Relaxed structures from a DFT study of cyclo[C(CH2CH3)CH2CH2CH2CH] adsorbed on Si-terminated IrSi(011) (axes b < a < c)

They can include metastable forms and reference structures, such as a clean host or a free molecule. Learned potentials proposed many of the starting structures, and made any amorphous part.

A slab (C7H12Ir48Si48), relaxed in rev-vdW-DF2 with the first 48 atoms held:
115
Lattice="13.176 0 0 -5.5698 11.9409 0 0 0 25" pbc="T T F"
Si 6.923 2.416 6
Si -0.296 2.818 6
Si 2.237 5.401 6
Si 8.194 5.803 6
Si -2.449 8.386 6
Si 3.507 8.788 6
Si 6.04 11.371 6
Si -1.179 11.774 6
Ir 0.398 0.6 6.788
Ir 4.62 2.107 6.788
Ir 8.888 3.585 6.788
Ir -0.066 5.092 6.788
Ir 4.201 6.571 6.788
Ir 8.423 8.078 6.788
Ir -0.485 9.556 6.788
Ir 3.737 11.063 6.788
Ir 6.696 0.194 7.05
Ir 10.963 1.672 7.05
Ir 2.009 3.179 7.05
Ir 6.277 4.657 7.05
Ir -2.677 6.164 7.05
Ir 1.59 7.643 7.05
Ir 5.812 9.15 7.05
Ir -3.096 10.628 7.05
Si 2.703 0.961 7.837
Si 8.66 1.364 7.837
Si 11.193 3.947 7.837
Si 3.973 4.349 7.837
Si 6.506 6.932 7.837
Si -0.713 7.334 7.837
Si 1.82 9.917 7.837
Si 7.777 10.319 7.837
Si 12.434 0.724 8.916
Si 5.215 1.126 8.916
Si 7.747 3.709 8.916
Si 0.528 4.111 8.916
Si 3.061 6.694 8.916
Si 9.018 7.096 8.916
Si -1.625 9.68 8.916
Si 4.331 10.082 8.916
Ir 10.131 0.415 9.704
Ir 1.222 1.894 9.704
Ir 5.444 3.401 9.704
Ir 9.712 4.879 9.704
Ir 0.758 6.386 9.704
Ir 5.025 7.864 9.704
Ir -3.929 9.371 9.704
Ir 0.339 10.849 9.704
Ir 7.516 1.511 9.893
Ir -1.374 2.976 9.896
Ir 2.833 4.483 9.911
Ir 7.111 5.953 9.904
Ir -1.852 7.466 9.91
Ir 6.633 10.457 9.9
Ir -2.264 11.927 9.908
Ir 2.449 8.989 9.984
Si 3.504 2.267 10.733
Si 9.504 2.65 10.711
Si -1.18 5.252 10.742
Si 4.816 5.622 10.73
Si 7.332 8.229 10.718
Si 0.123 8.617 10.734
Si 2.63 11.271 10.724
Si -4.561 11.602 10.723
Si 0.084 2.11 11.872
Si 6.101 2.449 11.866
Si 8.587 5.103 11.879
Si 1.428 5.434 11.886
Si 3.88 8.014 11.866
Si -3.245 8.432 11.881
Si -0.804 11.063 11.878
Si 5.175 11.421 11.907
Ir 6.857 0.234 12.513
Ir 10.94 1.813 12.511
Ir 5.951 9.172 12.507
Ir 2.139 3.226 12.587
Ir 6.277 4.794 12.56
Ir -2.54 6.218 12.592
Ir 1.561 7.753 12.573
Ir -3.112 10.781 12.567
Ir 8.331 2.839 12.74
Ir 4.173 1.304 12.783
Ir -0.516 4.285 12.79
Ir 3.671 5.811 12.797
Ir 7.989 7.282 12.79
Ir -1.019 8.826 12.79
Ir 3.3 10.145 12.796
Ir 7.441 11.798 12.766
Si 1.821 1.016 13.408
Si 4.401 3.579 13.413
Si 10.32 3.977 13.391
Si -0.298 6.566 13.422
Si 5.661 6.97 13.403
Si 8.189 9.57 13.384
Si 0.959 9.987 13.385
Si 9.016 0.67 13.585
H 5.078 10.289 14.81
C 3.997 10.478 14.856
C 3.706 11.911 15.341
H 3.055 8.541 15.418
H 11.347 0.577 15.469
H 1.173 10.1 15.562
H 7.14 0.464 15.77
C 3.269 9.544 15.82
H 9.934 2.664 15.871
C 10.459 0.563 16.127
C 2.399 11.806 16.186
C 2.025 10.314 16.257
C 10.217 1.967 16.677
H 3.938 9.405 16.694
H 5.132 11.816 16.962
H 8.16 0.257 17.197
H 11.125 2.362 17.156
H 1.649 10.003 17.244
H 9.409 1.988 17.422

A slab (C7H12Ir48Si48), relaxed in rev-vdW-DF2 with the first 48 atoms held:
115
Lattice="13.176 0 0 -5.5698 11.9409 0 0 0 25" pbc="T T F"
Si 6.923 2.416 6
Si -0.296 2.818 6
Si 2.237 5.401 6
Si 8.194 5.803 6
Si -2.449 8.386 6
Si 3.507 8.788 6
Si 6.04 11.371 6
Si -1.179 11.774 6
Ir 0.398 0.6 6.788
Ir 4.62 2.107 6.788
Ir 8.888 3.585 6.788
Ir -0.066 5.092 6.788
Ir 4.201 6.571 6.788
Ir 8.423 8.078 6.788
Ir -0.485 9.556 6.788
Ir 3.737 11.063 6.788
Ir 6.696 0.194 7.05
Ir 10.963 1.672 7.05
Ir 2.009 3.179 7.05
Ir 6.277 4.657 7.05
Ir -2.677 6.164 7.05
Ir 1.59 7.643 7.05
Ir 5.812 9.15 7.05
Ir -3.096 10.628 7.05
Si 2.703 0.961 7.837
Si 8.66 1.364 7.837
Si 11.193 3.947 7.837
Si 3.973 4.349 7.837
Si 6.506 6.932 7.837
Si -0.713 7.334 7.837
Si 1.82 9.917 7.837
Si 7.777 10.319 7.837
Si 12.434 0.724 8.916
Si 5.215 1.126 8.916
Si 7.747 3.709 8.916
Si 0.528 4.111 8.916
Si 3.061 6.694 8.916
Si 9.018 7.096 8.916
Si -1.625 9.68 8.916
Si 4.331 10.082 8.916
Ir 10.131 0.415 9.704
Ir 1.222 1.894 9.704
Ir 5.444 3.401 9.704
Ir 9.712 4.879 9.704
Ir 0.758 6.386 9.704
Ir 5.025 7.864 9.704
Ir -3.929 9.371 9.704
Ir 0.339 10.849 9.704
Ir 7.52 1.526 9.847
Ir -1.387 2.971 9.921
Ir 2.839 4.498 9.909
Ir 7.116 5.958 9.918
Ir -1.84 7.48 9.924
Ir 2.411 8.908 9.899
Ir 6.639 10.47 9.901
Ir -2.261 11.927 9.913
Si 2.631 11.234 10.59
Si 3.506 2.278 10.716
Si 7.333 8.243 10.726
Si -4.561 11.61 10.741
Si 9.51 2.622 10.785
Si -1.181 5.259 10.76
Si 4.831 5.617 10.755
Si 0.12 8.625 10.803
Si 0.055 2.154 11.897
Si 6.131 2.539 11.858
Si 8.608 5.111 11.903
Si 1.443 5.507 11.897
Si 3.902 8.04 11.855
Si -3.181 8.475 11.906
Si -0.758 11.067 11.937
Si 5.192 11.503 11.945
Ir 6.844 0.297 12.303
Ir 5.949 9.236 12.512
Ir 2.146 3.272 12.559
Ir 6.304 4.839 12.633
Ir -2.523 6.261 12.627
Ir 1.594 7.838 12.617
Ir 3.278 10.231 12.551
Ir -3.084 10.819 12.591
Ir 10.94 1.832 12.664
Ir 4.192 1.347 12.763
Ir 8.347 2.836 12.823
Ir -0.495 4.347 12.822
Ir 3.69 5.858 12.82
Ir 8.007 7.324 12.791
Ir 7.469 11.836 12.8
Ir -0.948 8.916 12.892
Si 1.848 1.067 13.393
Si 4.406 3.615 13.412
Si 10.33 4.018 13.444
Si 5.678 7.038 13.407
Si 8.205 9.601 13.38
Si -0.27 6.635 13.45
Si 8.855 0.498 13.666
Si 1.115 10.159 13.656
H 6.455 1.806 15.207
H 11.272 0.192 15.297
H 4.214 10.072 15.323
H -0.513 11.807 15.325
C 1.523 10.886 15.411
C 2.855 11.76 15.477
C 4.027 10.918 16.012
C 0.378 11.78 15.977
C 6.558 1.238 16.148
H 1.679 10.015 16.076
C 5.327 11.686 16.235
H 8.662 1.876 16.288
C 8.038 0.977 16.424
H 6.114 11.019 16.618
H 6.067 1.822 16.941
H 0.046 11.382 16.95
H 10.766 0.564 16.959
H 3.701 10.468 16.971
H 8.174 0.64 17.471

A slab (C7H12Ir48Si48), relaxed in rev-vdW-DF2 with the first 48 atoms held:
115
Lattice="13.176 0 0 -5.5698 11.9409 0 0 0 25" pbc="T T F"
Si 6.923 2.416 6
Si -0.296 2.818 6
Si 2.237 5.401 6
Si 8.194 5.803 6
Si -2.449 8.386 6
Si 3.507 8.788 6
Si 6.04 11.371 6
Si -1.179 11.774 6
Ir 0.398 0.6 6.788
Ir 4.62 2.107 6.788
Ir 8.888 3.585 6.788
Ir -0.066 5.092 6.788
Ir 4.201 6.571 6.788
Ir 8.423 8.078 6.788
Ir -0.485 9.556 6.788
Ir 3.737 11.063 6.788
Ir 6.696 0.194 7.05
Ir 10.963 1.672 7.05
Ir 2.009 3.179 7.05
Ir 6.277 4.657 7.05
Ir -2.677 6.164 7.05
Ir 1.59 7.643 7.05
Ir 5.812 9.15 7.05
Ir -3.096 10.628 7.05
Si 2.703 0.961 7.837
Si 8.66 1.364 7.837
Si 11.193 3.947 7.837
Si 3.973 4.349 7.837
Si 6.506 6.932 7.837
Si -0.713 7.334 7.837
Si 1.82 9.917 7.837
Si 7.777 10.319 7.837
Si 12.434 0.724 8.916
Si 5.215 1.126 8.916
Si 7.747 3.709 8.916
Si 0.528 4.111 8.916
Si 3.061 6.694 8.916
Si 9.018 7.096 8.916
Si -1.625 9.68 8.916
Si 4.331 10.082 8.916
Ir 10.131 0.415 9.704
Ir 1.222 1.894 9.704
Ir 5.444 3.401 9.704
Ir 9.712 4.879 9.704
Ir 0.758 6.386 9.704
Ir 5.025 7.864 9.704
Ir -3.929 9.371 9.704
Ir 0.339 10.849 9.704
Ir 7.523 1.504 9.91
Ir -1.377 2.975 9.911
Ir 2.835 4.492 9.907
Ir 7.11 5.956 9.907
Ir -1.853 7.479 9.902
Ir 2.424 8.947 9.914
Ir 6.635 10.455 9.9
Ir -2.263 11.931 9.967
Si 3.506 2.294 10.726
Si 9.503 2.65 10.743
Si -1.172 5.261 10.729
Si 7.317 8.248 10.727
Si 0.129 8.62 10.74
Si 2.627 11.23 10.741
Si -4.55 11.587 10.739
Si 4.816 5.637 10.75
Si 0.104 2.141 11.877
Si 6.142 2.504 11.884
Si 8.591 5.121 11.875
Si 1.456 5.49 11.881
Si 3.904 8.111 11.886
Si -3.291 8.52 11.906
Si -0.775 11.1 11.875
Si 5.251 11.449 11.871
Ir 6.849 0.289 12.589
Ir 10.985 1.847 12.579
Ir 2.152 3.275 12.582
Ir 6.29 4.837 12.596
Ir -2.532 6.272 12.552
Ir 1.607 7.82 12.603
Ir 5.962 9.232 12.551
Ir 4.188 1.351 12.764
Ir 8.38 2.886 12.81
Ir -0.497 4.334 12.793
Ir 3.687 5.871 12.813
Ir 7.994 7.308 12.754
Ir -0.986 8.85 12.795
Ir 3.316 10.307 12.802
Ir -3.028 10.761 12.763
Ir 7.488 11.799 12.76
Si 9.104 0.647 13.41
Si 1.839 1.055 13.37
Si 4.408 3.623 13.409
Si 10.355 4.053 13.403
Si -0.278 6.607 13.404
Si 5.67 7.037 13.412
Si 0.991 10.014 13.409
Si 8.135 9.582 13.656
H -2.224 9.24 14.86
C -2.882 10.131 14.866
C -4.287 9.724 15.402
H -1.565 11.831 15.42
H 1.763 0.872 15.557
H 9.384 7.633 15.619
C -2.365 11.194 15.833
H 7.494 11.425 15.801
H 6.882 7.799 15.95
C 8.944 8.436 16.238
C -4.774 10.961 16.221
C 1.962 0.028 16.265
H -1.941 10.672 16.713
C 7.591 7.973 16.774
H -3.533 8.597 17.084
H 2.079 0.521 17.242
H 8.139 10.638 17.241
H 7.691 7.031 17.333
H 7.135 8.715 17.447

A slab (C7H12Ir48Si48), relaxed in rev-vdW-DF2 with the first 48 atoms held:
115
Lattice="13.176 0 0 -5.5698 11.9409 0 0 0 25" pbc="T T F"
Si 6.923 2.416 6
Si -0.296 2.818 6
Si 2.237 5.401 6
Si 8.194 5.803 6
Si -2.449 8.386 6
Si 3.507 8.788 6
Si 6.04 11.371 6
Si -1.179 11.774 6
Ir 0.398 0.6 6.788
Ir 4.62 2.107 6.788
Ir 8.888 3.585 6.788
Ir -0.066 5.092 6.788
Ir 4.201 6.571 6.788
Ir 8.423 8.078 6.788
Ir -0.485 9.556 6.788
Ir 3.737 11.063 6.788
Ir 6.696 0.194 7.05
Ir 10.963 1.672 7.05
Ir 2.009 3.179 7.05
Ir 6.277 4.657 7.05
Ir -2.677 6.164 7.05
Ir 1.59 7.643 7.05
Ir 5.812 9.15 7.05
Ir -3.096 10.628 7.05
Si 2.703 0.961 7.837
Si 8.66 1.364 7.837
Si 11.193 3.947 7.837
Si 3.973 4.349 7.837
Si 6.506 6.932 7.837
Si -0.713 7.334 7.837
Si 1.82 9.917 7.837
Si 7.777 10.319 7.837
Si 12.434 0.724 8.916
Si 5.215 1.126 8.916
Si 7.747 3.709 8.916
Si 0.528 4.111 8.916
Si 3.061 6.694 8.916
Si 9.018 7.096 8.916
Si -1.625 9.68 8.916
Si 4.331 10.082 8.916
Ir 10.131 0.415 9.704
Ir 1.222 1.894 9.704
Ir 5.444 3.401 9.704
Ir 9.712 4.879 9.704
Ir 0.758 6.386 9.704
Ir 5.025 7.864 9.704
Ir -3.929 9.371 9.704
Ir 0.339 10.849 9.704
Ir 7.525 1.502 9.915
Ir -1.375 2.976 9.91
Ir 2.833 4.482 9.906
Ir 7.112 5.955 9.901
Ir -1.85 7.473 9.911
Ir 2.433 8.946 9.902
Ir -2.255 11.931 9.907
Ir 6.641 10.456 9.968
Si 9.509 2.65 10.741
Si -1.174 5.255 10.742
Si 4.823 5.64 10.725
Si 7.295 8.239 10.738
Si 0.136 8.625 10.729
Si 2.63 11.224 10.741
Si -4.531 11.61 10.727
Si 3.515 2.27 10.752
Si 0.116 2.147 11.885
Si 6.142 2.49 11.888
Si 8.599 5.12 11.871
Si 1.452 5.473 11.875
Si 3.985 8.083 11.905
Si -3.23 8.465 11.876
Si -0.767 11.105 11.882
Si 5.26 11.453 11.876
Ir 6.85 0.285 12.603
Ir 10.986 1.852 12.59
Ir 2.168 3.268 12.598
Ir 6.288 4.827 12.553
Ir -2.527 6.259 12.578
Ir 1.626 7.821 12.551
Ir -3.068 10.799 12.585
Ir 3.686 5.853 12.749
Ir 4.206 1.348 12.816
Ir 8.381 2.884 12.803
Ir -0.484 4.337 12.81
Ir 7.973 7.297 12.757
Ir -0.99 8.846 12.794
Ir 5.905 9.269 12.768
Ir 3.311 10.311 12.798
Ir 7.504 11.83 12.766
Si 9.099 0.653 13.41
Si 1.863 1.05 13.409
Si 4.424 3.638 13.425
Si 10.357 4.047 13.41
Si -0.261 6.621 13.403
Si 8.23 9.575 13.373
Si 0.978 10.005 13.404
Si 5.691 6.948 13.639
C 5.265 9.116 14.877
H 4.184 9.356 14.869
C 5.477 7.661 15.387
H 6.308 10.999 15.419
H 3.427 6.97 15.473
H 8.103 9.354 15.597
H 7.592 7.084 15.78
C 6.035 10.017 15.841
C 4.284 7.077 16.164
C 6.796 7.711 16.218
C 7.239 9.187 16.287
H 4.55 6.05 16.475
H 5.386 10.211 16.716
H 3.463 8.88 17.09
H 6.609 7.309 17.226
H 7.62 9.485 17.276
C 3.833 7.885 17.383
H 3.011 7.371 17.901
H 4.645 8.028 18.112

A slab (C7H12Ir48Si48), relaxed in rev-vdW-DF2 with the first 48 atoms held:
115
Lattice="13.176 0 0 -5.5698 11.9409 0 0 0 25" pbc="T T F"
Si 6.923 2.416 6
Si -0.296 2.818 6
Si 2.237 5.401 6
Si 8.194 5.803 6
Si -2.449 8.386 6
Si 3.507 8.788 6
Si 6.04 11.371 6
Si -1.179 11.774 6
Ir 0.398 0.6 6.788
Ir 4.62 2.107 6.788
Ir 8.888 3.585 6.788
Ir -0.066 5.092 6.788
Ir 4.201 6.571 6.788
Ir 8.423 8.078 6.788
Ir -0.485 9.556 6.788
Ir 3.737 11.063 6.788
Ir 6.696 0.194 7.05
Ir 10.963 1.672 7.05
Ir 2.009 3.179 7.05
Ir 6.277 4.657 7.05
Ir -2.677 6.164 7.05
Ir 1.59 7.643 7.05
Ir 5.812 9.15 7.05
Ir -3.096 10.628 7.05
Si 2.703 0.961 7.837
Si 8.66 1.364 7.837
Si 11.193 3.947 7.837
Si 3.973 4.349 7.837
Si 6.506 6.932 7.837
Si -0.713 7.334 7.837
Si 1.82 9.917 7.837
Si 7.777 10.319 7.837
Si 12.434 0.724 8.916
Si 5.215 1.126 8.916
Si 7.747 3.709 8.916
Si 0.528 4.111 8.916
Si 3.061 6.694 8.916
Si 9.018 7.096 8.916
Si -1.625 9.68 8.916
Si 4.331 10.082 8.916
Ir 10.131 0.415 9.704
Ir 1.222 1.894 9.704
Ir 5.444 3.401 9.704
Ir 9.712 4.879 9.704
Ir 0.758 6.386 9.704
Ir 5.025 7.864 9.704
Ir -3.929 9.371 9.704
Ir 0.339 10.849 9.704
Ir 7.524 1.505 9.914
Ir -1.375 2.978 9.913
Ir 2.836 4.489 9.908
Ir 7.116 5.965 9.908
Ir -1.848 7.476 9.913
Ir 2.428 8.948 9.913
Ir 6.642 10.461 9.913
Ir -2.259 11.933 9.912
Si 3.513 2.278 10.742
Si 9.507 2.653 10.741
Si -1.175 5.26 10.744
Si 4.821 5.635 10.736
Si 7.316 8.245 10.744
Si 0.135 8.623 10.746
Si 2.63 11.23 10.746
Si -4.553 11.609 10.748
Si 0.119 2.153 11.885
Si 6.129 2.513 11.896
Si 8.602 5.138 11.879
Si 1.458 5.489 11.88
Si 3.921 8.123 11.885
Si -3.225 8.48 11.883
Si -0.765 11.105 11.88
Si 5.265 11.464 11.883
Ir 6.855 0.297 12.598
Ir 10.987 1.862 12.593
Ir 2.177 3.276 12.588
Ir 6.292 4.842 12.573
Ir -2.519 6.266 12.598
Ir 1.616 7.828 12.595
Ir 5.971 9.25 12.598
Ir -3.072 10.817 12.597
Ir 4.209 1.351 12.788
Ir 8.378 2.892 12.801
Ir -0.481 4.342 12.805
Ir 3.689 5.863 12.795
Ir 8.011 7.327 12.804
Ir -0.989 8.865 12.809
Ir 3.325 10.313 12.809
Ir 7.497 11.851 12.809
Si 9.109 0.656 13.412
Si 1.872 1.07 13.419
Si 10.357 4.052 13.413
Si -0.266 6.626 13.412
Si 5.675 7.027 13.401
Si 8.224 9.61 13.412
Si 0.99 10.023 13.416
Si 4.417 3.637 13.53
H 7.234 4.162 15.265
H 3.142 5.929 15.262
H 6.281 1.982 15.36
H 1.663 3.928 15.515
H 3.644 2.521 15.789
C 4.506 3.19 15.836
H 5.933 6.022 15.943
C 5.903 2.677 16.128
C 6.744 3.969 16.235
C 4.389 4.52 16.186
C 3.158 5.346 16.224
C 1.841 4.592 16.375
H 0.999 5.298 16.418
C 5.73 5.094 16.52
H 7.532 3.902 16.996
H 3.277 6.122 17
H 5.878 2.118 17.08
H 1.829 3.988 17.295
H 5.714 5.408 17.582
